Relaxed structures: Fm-3m Au(100) on I4/mcm Zr2Si(001)

5 cells of Au(100) on 1 of Zr2Si(001), with [031] along [100]; the film is strained by +1.8% and +1.8% in the plane and −3.4% along its normal. The learned potential PET-MAD placed the film on the substrate, for up to three pairs of terminations. DFT then relaxed up to 6 Å on each side of the interface, with the rest of the substrate held and the rest of the film rigid, and the same atoms of each slab alone.

The interface (Au30Si10Zr20), relaxed in r2SCAN+rVV10:
60
Lattice="6.6193 0 0 0 6.6193 0 0 0 38.4" pbc="T T F"
Si 0 0.002 7.334
Si 3.307 3.312 7.332
Zr 4.406 1.096 8.431
Zr 1.095 2.215 8.431
Zr 5.521 4.407 8.431
Zr 2.215 5.524 8.435
Si 6.618 0.002 9.779
Si 3.31 3.31 9.78
Zr 2.269 1.04 11.062
Zr 5.581 2.27 11.061
Zr 1.04 4.349 11.059
Zr 4.348 5.581 11.061
Si 0 0 12.401
Si 3.31 3.31 12.401
Zr 4.351 1.041 13.722
Zr 1.041 2.268 13.722
Zr 5.578 4.351 13.722
Zr 2.268 5.578 13.722
Si 0 0 15.033
Si 3.31 3.31 15.045
Zr 2.27 1.041 16.383
Zr 5.579 2.271 16.383
Zr 1.041 4.349 16.383
Zr 4.349 5.579 16.383
Si 0 0 17.628
Si 3.31 3.31 17.685
Zr 4.405 1.044 18.986
Zr 1.043 2.215 18.986
Zr 5.576 4.406 18.986
Zr 2.214 5.577 18.986
Au 0.002 0.002 20.727
Au 2.615 1.291 21.155
Au 5.332 2.615 21.155
Au 1.286 4.006 21.154
Au 4.005 5.337 21.154
Au 3.31 3.314 23.088
Au 4.675 0.663 23.158
Au 0.659 1.947 23.157
Au 5.959 4.679 23.157
Au 1.943 5.963 23.156
Au 2.664 1.334 25.109
Au 5.288 2.668 25.11
Au 1.33 3.958 25.109
Au 3.954 5.292 25.11
Au 0 0.003 25.152
Au 4.633 0.665 27.093
Au 0.661 1.989 27.093
Au 3.309 3.313 27.093
Au 5.957 4.637 27.093
Au 1.985 5.961 27.093
Au 6.618 0.001 29.096
Au 2.647 1.325 29.096
Au 5.294 2.649 29.096
Au 1.323 3.973 29.096
Au 3.971 5.297 29.096
Au 4.634 0.664 31.062
Au 0.662 1.988 31.062
Au 3.31 3.312 31.062
Au 5.958 4.636 31.062
Au 1.986 5.959 31.062

The strained slab of Fm-3m Au(100) alone (Au30), relaxed in r2SCAN+rVV10:
30
Lattice="6.6193 0 0 0 6.6193 0 0 0 23.04" pbc="T T F"
Au 0.001 0.001 6.553
Au 2.65 1.33 6.555
Au 5.296 2.659 6.554
Au 1.329 3.98 6.555
Au 3.971 5.3 6.556
Au 4.634 0.667 8.519
Au 0.66 1.99 8.517
Au 3.308 3.313 8.524
Au 5.957 4.637 8.523
Au 1.986 5.964 8.523
Au 6.618 0.005 10.522
Au 2.647 1.329 10.525
Au 5.295 2.652 10.524
Au 1.323 3.976 10.525
Au 3.971 5.301 10.524
Au 4.633 0.665 12.518
Au 0.662 1.989 12.518
Au 3.31 3.313 12.518
Au 5.957 4.637 12.518
Au 1.986 5.96 12.518
Au 0 0.001 14.52
Au 2.647 1.325 14.52
Au 5.295 2.649 14.52
Au 1.324 3.973 14.52
Au 3.971 5.296 14.52
Au 4.635 0.664 16.487
Au 0.663 1.988 16.487
Au 3.311 3.312 16.487
Au 5.959 4.635 16.487
Au 1.987 5.959 16.487

The interface (Au30Si10Zr20), relaxed in r2SCAN+rVV10:
60
Lattice="6.6193 0 0 0 6.6193 0 0 0 38.4" pbc="T T F"
Si 0 0.004 7.287
Zr 4.394 1.067 8.454
Zr 1.058 2.231 8.457
Zr 5.552 4.393 8.452
Zr 2.228 5.558 8.456
Si 6.618 0.002 9.738
Si 3.31 3.311 9.694
Zr 2.264 1.048 11.008
Zr 5.574 2.265 11.009
Zr 1.048 4.356 11.005
Zr 4.354 5.575 11.008
Si 3.311 3.31 12.33
Si 0 -0.001 12.374
Zr 4.351 1.041 13.669
Zr 1.041 2.268 13.669
Zr 5.578 4.351 13.669
Zr 2.268 5.578 13.669
Si 0 0 14.964
Si 3.31 3.31 14.988
Zr 2.258 1.032 16.329
Zr 5.588 2.258 16.328
Zr 1.032 4.361 16.329
Zr 4.362 5.587 16.329
Si 3.31 3.31 17.529
Si 0 0 17.69
Zr 4.308 1.134 18.937
Zr 1.134 2.311 18.937
Zr 5.486 4.308 18.937
Zr 2.312 5.486 18.937
Si 0 0 20.14
Au 3.31 3.309 20.706
Au 2.128 0.766 21.193
Au 5.854 2.128 21.193
Au 0.767 4.492 21.193
Au 4.492 5.853 21.192
Au 0.001 0 23.159
Au 3.973 1.349 23.202
Au 1.351 2.647 23.202
Au 5.272 3.972 23.203
Au 2.648 5.27 23.202
Au 1.98 0.661 25.167
Au 5.96 1.979 25.167
Au 3.311 3.31 25.186
Au 0.663 4.641 25.167
Au 4.643 5.958 25.167
Au 0.002 0.001 27.142
Au 3.973 1.325 27.142
Au 1.326 2.648 27.142
Au 5.297 3.972 27.142
Au 2.65 5.296 27.142
Au 1.987 0.664 29.145
Au 5.959 1.988 29.145
Au 3.311 3.312 29.145
Au 0.663 4.636 29.145
Au 4.635 5.96 29.145
Au 0.003 0.002 31.111
Au 3.975 1.326 31.111
Au 1.327 2.65 31.111
Au 5.298 3.973 31.111
Au 2.651 5.297 31.111

The interface (Au30Si10Zr20), relaxed in r2SCAN+rVV10:
60
Lattice="6.6193 0 0 0 6.6193 0 0 0 38.4" pbc="T T F"
Zr 2.263 1.046 7.679
Zr 5.577 2.27 7.679
Zr 1.043 4.351 7.677
Zr 4.349 5.579 7.68
Si 0.001 0 8.901
Si 3.309 3.311 8.899
Zr 4.365 1.058 10.181
Zr 1.056 2.255 10.182
Zr 5.564 4.367 10.184
Zr 2.255 5.563 10.183
Si 0.001 0 11.525
Si 3.311 3.309 11.524
Zr 2.268 1.041 12.857
Zr 5.578 2.268 12.857
Zr 1.041 4.351 12.857
Zr 4.351 5.578 12.857
Si 0 0 14.178
Si 3.31 3.31 14.178
Zr 4.359 1.05 15.521
Zr 1.049 2.269 15.514
Zr 5.58 4.356 15.513
Zr 2.274 5.579 15.515
Si 0.008 0.002 16.807
Si 3.322 3.319 16.822
Zr 2.25 1.059 18.086
Zr 5.592 2.259 18.096
Zr 1.051 4.362 18.092
Zr 4.383 5.583 18.101
Si 3.32 3.305 19.407
Si 0.018 0.029 19.592
Au 4.293 1.044 20.314
Au 5.686 4.381 20.35
Au 2.322 5.625 20.288
Au 1.015 2.29 20.392
Au 3.445 3.562 21.817
Au 0.318 6.403 22.067
Au 5.567 2.095 22.612
Au 4.281 5.963 22.628
Au 2.395 1.317 22.887
Au 0.962 3.93 22.87
Au 3.236 3.485 24.714
Au 1.822 5.963 24.741
Au 5.754 4.792 24.765
Au 4.476 0.865 24.881
Au 0.561 2.048 24.888
Au 6.48 0.131 26.788
Au 2.509 1.455 26.788
Au 5.156 2.779 26.788
Au 1.185 4.103 26.788
Au 3.833 5.427 26.788
Au 4.494 0.791 28.791
Au 0.523 2.115 28.791
Au 3.17 3.439 28.791
Au 5.818 4.763 28.791
Au 1.847 6.087 28.791
Au 6.481 0.13 30.757
Au 2.51 1.454 30.757
Au 5.158 2.778 30.757
Au 1.186 4.102 30.757
Au 3.834 5.426 30.757
